Relaxed crystal structures

Sr2Ag2SeSF2 (P4mm), relaxed in HSE06:
{"group": "P4mm", "cell": {"a": 4.134, "c": 9.21}, "sites": [["F", "2c", 0.5, 0, 0], ["Ag", "2c", 0.5, 0, 0.4879], ["Sr", "1a", 0, 0, 0.1519], ["S", "1b", 0.5, 0.5, 0.3018], ["Se", "1a", 0, 0, 0.6884], ["Sr", "1b", 0.5, 0.5, 0.8494]]}

LiSr2AgSe2F2 (P-4m2), relaxed in HSE06:
{"group": "P-4m2", "cell": {"a": 4.145, "c": 9.224}, "sites": [["F", "1a", 0, 0, 0], ["F", "1b", 0.5, 0.5, 0], ["Li", "1c", 0.5, 0.5, 0.5], ["Ag", "1d", 0, 0, 0.5], ["Sr", "2g", 0, 0.5, 0.1503], ["Se", "2g", 0, 0.5, 0.6837]]}

LiBa2AgSe2F2 (P-4m2), relaxed in HSE06:
{"group": "P-4m2", "cell": {"a": 4.331, "c": 9.466}, "sites": [["F", "1a", 0, 0, 0], ["F", "1b", 0.5, 0.5, 0], ["Li", "1c", 0.5, 0.5, 0.5], ["Ag", "1d", 0, 0, 0.5], ["Ba", "2g", 0, 0.5, 0.1606], ["Se", "2g", 0, 0.5, 0.6696]]}

LiBa2AgTe2F2 (P-4m2), relaxed in HSE06:
{"group": "P-4m2", "cell": {"a": 4.529, "c": 9.752}, "sites": [["F", "1a", 0, 0, 0], ["F", "1b", 0.5, 0.5, 0], ["Li", "1c", 0.5, 0.5, 0.5], ["Ag", "1d", 0, 0, 0.5], ["Ba", "2g", 0, 0.5, 0.1461], ["Te", "2g", 0, 0.5, 0.6775]]}

NaBa2AgTe2F2 (P-4m2), relaxed in HSE06:
{"group": "P-4m2", "cell": {"a": 4.594, "c": 9.951}, "sites": [["F", "1a", 0, 0, 0], ["F", "1b", 0.5, 0.5, 0], ["Na", "1c", 0.5, 0.5, 0.5], ["Ag", "1d", 0, 0, 0.5], ["Ba", "2g", 0, 0.5, 0.1395], ["Te", "2g", 0, 0.5, 0.6886]]}

Li3Ba5Ag2Te5F5 (P-4), relaxed in HSE06:
{"group": "P-4", "cell": {"a": 10.096, "c": 9.79}, "sites": [["F", "1a", 0, 0, 0], ["F", "1c", 0.5, 0.5, 0], ["F", "4h", 0.4005, 0.8001, 0.0005], ["F", "4h", 0.3001, 0.0999, 0.0004], ["Li", "1b", 0, 0, 0.5], ["Li", "1d", 0.5, 0.5, 0.5], ["Li", "4h", 0.3024, 0.1009, 0.5001], ["Ag", "4h", 0.3982, 0.8006, 0.4999], ["Ba", "4h", 0.1002, 0.2005, 0.1453], ["Ba", "4h", 0.3, 0.6009, 0.1464], ["Ba", "2g", 0, 0.5, 0.8522], ["Te", "4h", 0.0976, 0.1955, 0.6726], ["Te", "4h", 0.3002, 0.599, 0.677], ["Te", "2g", 0, 0.5, 0.3223]]}

LiSr2AgTe2F2 (P-4m2), relaxed in HSE06:
{"group": "P-4m2", "cell": {"a": 4.332, "c": 9.608}, "sites": [["F", "1a", 0, 0, 0], ["F", "1b", 0.5, 0.5, 0], ["Li", "1c", 0.5, 0.5, 0.5], ["Ag", "1d", 0, 0, 0.5], ["Sr", "2g", 0, 0.5, 0.136], ["Te", "2g", 0, 0.5, 0.6897]]}

Li3Ba5Ag2Te5F5 (P-4m2), relaxed in HSE06:
{"group": "P-4m2", "cell": {"a": 4.522, "c": 48.818}, "sites": [["Li", "1a", 0, 0, 0], ["Li", "1b", 0.5, 0.5, 0], ["Ag", "2e", 0, 0, 0.1995], ["Ag", "2e", 0, 0, 0.3998], ["Li", "2f", 0.5, 0.5, 0.1995], ["Li", "2f", 0.5, 0.5, 0.3998], ["F", "2e", 0, 0, 0.0995], ["F", "2f", 0.5, 0.5, 0.0993], ["F", "2e", 0, 0, 0.2997], ["F", "2f", 0.5, 0.5, 0.2997], ["F", "1c", 0.5, 0.5, 0.5], ["F", "1d", 0, 0, 0.5], ["Te", "2g", 0, 0.5, 0.0336], ["Te", "2g", 0, 0.5, 0.2351], ["Te", "2g", 0, 0.5, 0.4354], ["Te", "2g", 0, 0.5, 0.6357], ["Te", "2g", 0, 0.5, 0.836], ["Ba", "2g", 0, 0.5, 0.1287], ["Ba", "2g", 0, 0.5, 0.329], ["Ba", "2g", 0, 0.5, 0.5293], ["Ba", "2g", 0, 0.5, 0.7296], ["Ba", "2g", 0, 0.5, 0.9298]]}

Li3Ba5Ag2Te5F5 (P2/c), relaxed in HSE06:
{"group": "P2/c", "cell": {"a": 10.084, "b": 9.798, "c": 14.265, "beta": 134.96}, "sites": [["Li", "2e", 0, 0.0006, 0.25], ["Li", "4g", 0.2056, 0.0004, 0.1504], ["Ag", "4g", 0.3996, 0.0001, 0.0478], ["Ba", "2f", 0.5, 0.3523, 0.25], ["Ba", "4g", 0.1015, 0.356, 0.4509], ["Ba", "4g", 0.3012, 0.3519, 0.8519], ["Te", "2f", 0.5, 0.8231, 0.25], ["Te", "4g", 0.0926, 0.1717, 0.9469], ["Te", "4g", 0.2911, 0.1774, 0.3424], ["F", "2e", 0, 0.5022, 0.25], ["F", "4g", 0.2003, 0.4996, 0.6508], ["F", "4g", 0.4008, 0.4992, 0.0507]]}

Li3Sr5Ag2Te5F5 (P2/c), relaxed in HSE06:
{"group": "P2/c", "cell": {"a": 9.665, "b": 9.591, "c": 13.67, "beta": 134.96}, "sites": [["Li", "2e", 0, 0.0014, 0.25], ["Li", "4g", 0.2066, 0.0005, 0.1507], ["Ag", "4g", 0.3988, -0.0001, 0.0474], ["Sr", "2f", 0.5, 0.3627, 0.25], ["Sr", "4g", 0.1015, 0.3659, 0.4512], ["Sr", "4g", 0.3006, 0.3622, 0.8517], ["Te", "2f", 0.5, 0.8102, 0.25], ["Te", "4g", 0.0908, 0.1831, 0.9459], ["Te", "4g", 0.2903, 0.1902, 0.3413], ["F", "2e", 0, 0.5016, 0.25], ["F", "4g", 0.1999, 0.4997, 0.6504], ["F", "4g", 0.4004, 0.4993, 0.0505]]}

LiBa2AgTe2F2 (Pccm), relaxed in r2SCAN:
{"group": "Pccm", "cell": {"a": 6.414, "b": 9.718, "c": 6.398}, "sites": [["Li", "2e", 0, 0, 0.25], ["Ag", "2f", 0.5, 0, 0.25], ["Ba", "4q", 0.2526, 0.3544, 0], ["Te", "4q", 0.2404, 0.8224, 0], ["F", "2g", 0, 0.5, 0.25], ["F", "2h", 0.5, 0.5, 0.25]]}
